Relaxed structures: IrPdO4

Biaxial strain was applied to IrPdO4 in the (001) plane. Positive strain is tensile. Indices refer to the conventional cell of the ordered crystal (Cmmm). On the tetragonal axes of the simpler crystal in which Pd and Ir aren't told apart, (001) is of the type {001}. The atoms and the rest of the lattice relaxed, so that the only stress is the imposed one.

IrPdO4 (Cmmm), spin-polarized, relaxed in r2SCAN:
{"group": "Cmmm", "cell": {"a": 6.359, "b": 6.376, "c": 3.185}, "sites": [["Ir", "2c", 0, 0.5, 0.5], ["O", "4h", 0.1995, 0, 0.5], ["O", "4i", 0, 0.3118, 0], ["Pd", "2a", 0, 0, 0]]}

IrPdO4 (Cmmm), spin-polarized, relaxed in PBEsol:
{"group": "Cmmm", "cell": {"a": 6.347, "b": 6.362, "c": 3.172}, "sites": [["Ir", "2c", 0, 0.5, 0.5], ["O", "4h", 0.1997, 0, 0.5], ["O", "4i", 0, 0.3124, 0], ["Pd", "2a", 0, 0, 0]]}

IrPdO4 (Cmmm), spin-polarized, relaxed in HSE06:
{"group": "Cmmm", "cell": {"a": 6.313, "b": 6.364, "c": 3.145}, "sites": [["Ir", "2c", 0, 0.5, 0.5], ["O", "4h", 0.1976, 0, 0.5], ["O", "4i", 0, 0.3096, 0], ["Pd", "2a", 0, 0, 0]]}

IrPdO4 (Cmmm), +0.75% biaxial strain in the (001) plane, spin-polarized, relaxed in r2SCAN:
{"group": "Cmmm", "cell": {"a": 6.407, "b": 6.423, "c": 3.167}, "sites": [["Ir", "2c", 0, 0.5, 0.5], ["O", "4h", 0.2007, 0, 0.5], ["O", "4i", 0, 0.3114, 0], ["Pd", "2a", 0, 0, 0]]}

IrPdO4 (Cmmm), +0.75% biaxial strain in the (001) plane, spin-polarized, relaxed in PBEsol:
{"group": "Cmmm", "cell": {"a": 6.395, "b": 6.409, "c": 3.154}, "sites": [["Ir", "2c", 0, 0.5, 0.5], ["O", "4h", 0.2011, 0, 0.5], ["O", "4i", 0, 0.312, 0], ["Pd", "2a", 0, 0, 0]]}

IrPdO4 (Cmmm), +0.75% biaxial strain in the (001) plane, spin-polarized, relaxed in HSE06:
{"group": "Cmmm", "cell": {"a": 6.36, "b": 6.411, "c": 3.129}, "sites": [["Ir", "2c", 0, 0.5, 0.5], ["O", "4h", 0.1987, 0, 0.5], ["O", "4i", 0, 0.309, 0], ["Pd", "2a", 0, 0, 0]]}

IrPdO4 (Cmmm), +1.5% biaxial strain in the (001) plane, spin-polarized, relaxed in r2SCAN:
{"group": "Cmmm", "cell": {"a": 6.455, "b": 6.471, "c": 3.15}, "sites": [["Ir", "2c", 0, 0.5, 0.5], ["O", "4h", 0.2019, 0, 0.5], ["O", "4i", 0, 0.311, 0], ["Pd", "2a", 0, 0, 0]]}

IrPdO4 (Cmmm), +1.5% biaxial strain in the (001) plane, spin-polarized, relaxed in PBEsol (doubtful):
{"group": "Cmmm", "cell": {"a": 6.443, "b": 6.457, "c": 3.136}, "sites": [["Ir", "2c", 0, 0.5, 0.5], ["O", "4h", 0.2024, 0, 0.5], ["O", "4i", 0, 0.3117, 0], ["Pd", "2a", 0, 0, 0]]}

IrPdO4 (Cmmm), +1.5% biaxial strain in the (001) plane, spin-polarized, relaxed in HSE06:
{"group": "Cmmm", "cell": {"a": 6.407, "b": 6.458, "c": 3.112}, "sites": [["Ir", "2c", 0, 0.5, 0.5], ["O", "4h", 0.1997, 0, 0.5], ["O", "4i", 0, 0.3085, 0], ["Pd", "2a", 0, 0, 0]]}

IrPdO4 (Cmmm), +2.25% biaxial strain in the (001) plane, spin-polarized, relaxed in r2SCAN:
{"group": "Cmmm", "cell": {"a": 6.502, "b": 6.519, "c": 3.133}, "sites": [["Ir", "2c", 0, 0.5, 0.5], ["O", "4h", 0.2031, 0, 0.5], ["O", "4i", 0, 0.3107, 0], ["Pd", "2a", 0, 0, 0]]}

IrPdO4 (Cmmm), +2.25% biaxial strain in the (001) plane, spin-polarized, relaxed in PBEsol (doubtful):
{"group": "Cmmm", "cell": {"a": 6.49, "b": 6.505, "c": 3.118}, "sites": [["Ir", "2c", 0, 0.5, 0.5], ["O", "4h", 0.2037, 0, 0.5], ["O", "4i", 0, 0.3115, 0], ["Pd", "2a", 0, 0, 0]]}

IrPdO4 (Cmmm), +2.25% biaxial strain in the (001) plane, spin-polarized, relaxed in HSE06:
{"group": "Cmmm", "cell": {"a": 6.455, "b": 6.506, "c": 3.096}, "sites": [["Ir", "2c", 0, 0.5, 0.5], ["O", "4h", 0.2007, 0, 0.5], ["O", "4i", 0, 0.308, 0], ["Pd", "2a", 0, 0, 0]]}

IrPdO4 (Cmmm), +2.25% biaxial strain in the (001) plane, other dimensions held, spin-polarized, relaxed in r2SCAN:
{"group": "Cmmm", "cell": {"a": 6.502, "b": 6.519, "c": 3.185}, "sites": [["Ir", "2c", 0, 0.5, 0.5], ["O", "4h", 0.2026, 0, 0.5], ["O", "4i", 0, 0.3124, 0], ["Pd", "2a", 0, 0, 0]]}

IrPdO4 (Cmmm), +2.25% biaxial strain in the (001) plane, other dimensions held, spin-polarized, relaxed in PBEsol (doubtful):
{"group": "Cmmm", "cell": {"a": 6.49, "b": 6.505, "c": 3.172}, "sites": [["Ir", "2c", 0, 0.5, 0.5], ["O", "4h", 0.2035, 0, 0.5], ["O", "4i", 0, 0.3132, 0], ["Pd", "2a", 0, 0, 0]]}

IrPdO4 (Cmmm), +2.25% biaxial strain in the (001) plane, other dimensions held, spin-polarized, relaxed in HSE06:
{"group": "Cmmm", "cell": {"a": 6.455, "b": 6.506, "c": 3.145}, "sites": [["Ir", "2c", 0, 0.5, 0.5], ["O", "4h", 0.2001, 0, 0.5], ["O", "4i", 0, 0.3096, 0], ["Pd", "2a", 0, 0, 0]]}
